Relaxed structures: Fm-3m BaS(100) on I4/mmm SrO2(001)

5 cells of BaS(100) on 8 of SrO2(001), with [031] along [110]; the film is strained by −1.1% and −1.1% in the plane and +0.6% along its normal. The learned potential PET-MAD placed the film on the substrate, for up to three pairs of terminations. DFT then relaxed up to 6 Å on each side of the interface, with the rest of the substrate held and the rest of the film rigid, and the same atoms of each slab alone.

The interface (30 Ba, 96 O, 30 S and 48 Sr atoms), relaxed in r2SCAN+rVV10:
204
Lattice="7.0633 7.0633 0 -7.0633 7.0633 0 0 0 50.4" pbc="T T F"
O -0.004 3.525 6.761
O -3.536 7.056 6.761
O -0.004 7.056 6.761
O 3.528 7.056 6.761
O -3.535 10.588 6.761
O -0.004 10.588 6.761
O 3.528 10.588 6.761
O -0.004 14.12 6.761
Sr -1.77 5.291 7.559
Sr 1.762 5.291 7.559
Sr -5.301 8.822 7.559
Sr -1.77 8.822 7.559
Sr 1.762 8.822 7.559
Sr 5.294 8.822 7.559
Sr -1.77 12.354 7.559
Sr 1.762 12.354 7.559
O -0.003 3.525 8.269
O -3.535 7.057 8.269
O -0.003 7.057 8.269
O 3.528 7.057 8.269
O -3.535 10.588 8.269
O -0.003 10.588 8.269
O 3.528 10.588 8.269
O -0.003 14.12 8.269
O 1.756 1.771 10.113
O -1.775 5.303 10.113
O 1.756 5.303 10.113
O 5.288 5.303 10.113
O -1.775 8.835 10.113
O 1.756 8.835 10.113
O 5.288 8.835 10.113
O 1.756 12.366 10.113
Sr -0.005 3.532 10.864
Sr 3.527 3.532 10.864
Sr -3.536 7.064 10.864
Sr -0.005 7.064 10.864
Sr 3.527 7.064 10.864
Sr 7.059 7.064 10.864
Sr -0.005 10.595 10.864
Sr 3.527 10.595 10.864
O -1.766 1.766 11.604
O 1.766 1.766 11.604
O -5.298 5.298 11.604
O -1.766 5.298 11.604
O 1.766 5.298 11.604
O 5.298 5.298 11.604
O -1.766 8.829 11.604
O 1.766 8.829 11.604
O 0 0 13.426
O -3.532 3.532 13.426
O 0 3.532 13.426
O 3.532 3.532 13.426
O -3.532 7.063 13.426
O 0 7.063 13.426
O 3.532 7.063 13.426
O 0 10.595 13.426
Sr -1.766 1.766 14.175
Sr 1.766 1.766 14.175
Sr -5.298 5.298 14.175
Sr -1.766 5.298 14.175
Sr 1.766 5.298 14.175
Sr 5.298 5.298 14.175
Sr -1.766 8.829 14.175
Sr 1.766 8.829 14.175
O 0 0 14.924
O -3.532 3.532 14.924
O 0 3.532 14.924
O 3.532 3.532 14.924
O -3.532 7.063 14.924
O 0 7.063 14.924
O 3.532 7.063 14.924
O 0 10.595 14.924
O -1.766 1.766 16.747
O 1.766 1.766 16.747
O -5.298 5.298 16.747
O -1.766 5.298 16.747
O 1.766 5.298 16.747
O 5.298 5.298 16.747
O -1.766 8.829 16.747
O 1.766 8.829 16.747
Sr 0 0 17.496
Sr -3.532 3.532 17.496
Sr 0 3.532 17.496
Sr 3.532 3.532 17.496
Sr -3.532 7.063 17.496
Sr 0 7.063 17.496
Sr 3.532 7.063 17.496
Sr 0 10.595 17.496
O -1.766 1.766 18.245
O 1.766 1.766 18.245
O -5.298 5.298 18.245
O -1.766 5.298 18.245
O 1.766 5.298 18.245
O 5.298 5.298 18.245
O -1.766 8.829 18.245
O 1.766 8.829 18.245
O 0 0 20.067
O -3.532 3.532 20.067
O 0 3.532 20.067
O 3.532 3.532 20.067
O -3.532 7.063 20.067
O 0 7.063 20.067
O 3.532 7.063 20.067
O 0 10.595 20.067
Sr -1.749 1.751 20.816
Sr -1.778 5.287 20.783
Sr 1.779 5.306 20.781
Sr -5.288 8.807 20.82
Sr 1.748 8.841 20.82
Sr -1.772 8.85 20.822
Sr 1.746 12.346 20.842
Sr -1.741 12.372 20.845
O 0.035 3.512 21.538
O -0.034 7.081 21.54
O 3.548 3.557 21.554
O -3.54 7.037 21.555
O -7.043 7.053 21.566
O 3.55 7.087 21.554
O -0.012 10.6 21.567
O 3.515 10.565 21.555
O -1.774 5.198 23.285
O 1.76 5.396 23.281
O -1.655 1.733 23.411
O -5.212 8.842 23.413
O -1.842 8.836 23.431
O 1.657 8.857 23.428
O 1.726 12.325 23.556
O -1.724 12.4 23.551
Sr 0.057 3.553 23.936
Sr -0.065 7.04 23.953
Sr 3.501 3.607 24.089
Sr -3.501 6.998 24.09
Sr 3.513 7.125 24.081
Sr 3.553 10.525 24.095
Sr -6.984 7.109 24.417
Sr -0.072 10.56 24.452
O -1.735 5.245 24.797
O 1.735 5.347 24.794
O -1.712 1.839 24.913
O 1.708 8.74 24.929
O -1.856 8.801 24.935
O -5.212 8.864 24.919
O 5.22 5.432 25.04
O 1.867 12.237 25.044
Ba -0.702 3.223 27.634
S -6.378 7.449 27.615
Ba 0.81 7.464 27.634
Ba -3.478 8.869 27.607
S -0.59 10.295 27.618
S 2.177 4.584 27.698
Ba 4.976 6.002 27.689
S -2.067 6.098 27.697
S 3.582 8.882 27.679
Ba 2.184 11.748 27.691
S -0.662 3.222 30.8
Ba 2.166 4.627 30.832
S 4.999 6.04 30.843
Ba -2.061 6.058 30.832
Ba -6.311 7.468 30.817
S 0.767 7.464 30.802
S -3.48 8.873 30.796
Ba 3.583 8.875 30.834
Ba -0.65 10.28 30.817
S 2.167 11.71 30.844
Ba -0.655 3.224 34.038
S 2.17 4.637 34.038
S -2.068 6.049 34.038
Ba 4.996 6.049 34.038
S -6.306 7.462 34.038
Ba 0.758 7.462 34.038
Ba -3.48 8.875 34.038
S 3.583 8.874 34.038
S -0.655 10.287 34.038
Ba 2.171 11.7 34.038
S -0.655 3.224 37.252
Ba 2.17 4.637 37.252
Ba -2.068 6.049 37.252
S 4.996 6.049 37.252
Ba -6.306 7.462 37.252
S 0.758 7.462 37.252
S -3.48 8.875 37.252
Ba 3.583 8.874 37.252
Ba -0.655 10.287 37.252
S 2.171 11.7 37.252
Ba -0.65 3.227 40.47
S 2.174 4.642 40.479
S -2.064 6.055 40.479
Ba 5 6.053 40.47
S -6.302 7.467 40.479
Ba 0.762 7.465 40.47
Ba -3.476 8.878 40.47
S 3.586 8.88 40.479
S -0.652 10.293 40.479
Ba 2.175 11.703 40.47
S -0.649 3.225 43.616
Ba 2.176 4.635 43.627
Ba -2.062 6.048 43.627
S 5.002 6.05 43.616
Ba -6.3 7.461 43.627
S 0.764 7.463 43.616
S -3.474 8.875 43.616
Ba 3.589 8.873 43.627
Ba -0.649 10.286 43.627
S 2.176 11.7 43.616

The strained slab of Fm-3m BaS(100) alone (30 Ba and 30 S atoms), relaxed in r2SCAN+rVV10:
60
Lattice="7.0633 7.0633 0 -7.0633 7.0633 0 0 0 30.24" pbc="T T F"
Ba -0.65 3.222 7.137
S 2.179 4.64 7.145
Ba 5.004 6.047 7.139
S -2.062 6.05 7.148
Ba 0.765 7.462 7.139
Ba -3.476 8.872 7.135
S 3.59 8.877 7.15
S -0.648 10.289 7.148
Ba 2.177 11.699 7.136
S -6.295 7.465 7.15
S -0.655 3.229 10.288
Ba 2.169 4.639 10.291
Ba -2.068 6.052 10.292
S 4.999 6.054 10.288
Ba -6.303 7.463 10.294
S 0.759 7.467 10.287
S -3.479 8.88 10.285
Ba 3.585 8.875 10.294
Ba -0.655 10.288 10.294
S 2.171 11.703 10.288
Ba -0.655 3.226 13.516
S 2.17 4.638 13.516
S -2.068 6.051 13.516
Ba 4.995 6.051 13.516
S -6.306 7.464 13.516
Ba 0.757 7.463 13.516
Ba -3.481 8.876 13.516
S 3.583 8.876 13.516
S -0.655 10.289 13.516
Ba 2.17 11.701 13.516
S -0.655 3.226 16.73
Ba 2.17 4.638 16.73
Ba -2.068 6.051 16.73
S 4.995 6.051 16.73
Ba -6.306 7.464 16.73
S 0.757 7.463 16.73
S -3.481 8.876 16.73
Ba 3.583 8.876 16.73
Ba -0.655 10.289 16.73
S 2.17 11.701 16.73
Ba -0.651 3.229 19.948
Ba 5 6.054 19.948
Ba 0.762 7.467 19.948
Ba -3.476 8.88 19.948
Ba 2.175 11.705 19.948
S 2.173 4.643 19.957
S -2.065 6.056 19.957
S -6.303 7.469 19.957
S 3.586 8.881 19.957
S -0.652 10.294 19.957
S -0.649 3.226 23.094
Ba 2.176 4.637 23.105
Ba -2.062 6.05 23.105
S 5.001 6.051 23.094
Ba -6.3 7.462 23.105
S 0.763 7.464 23.094
S -3.475 8.877 23.094
Ba 3.588 8.875 23.105
Ba -0.65 10.287 23.105
S 2.176 11.702 23.094
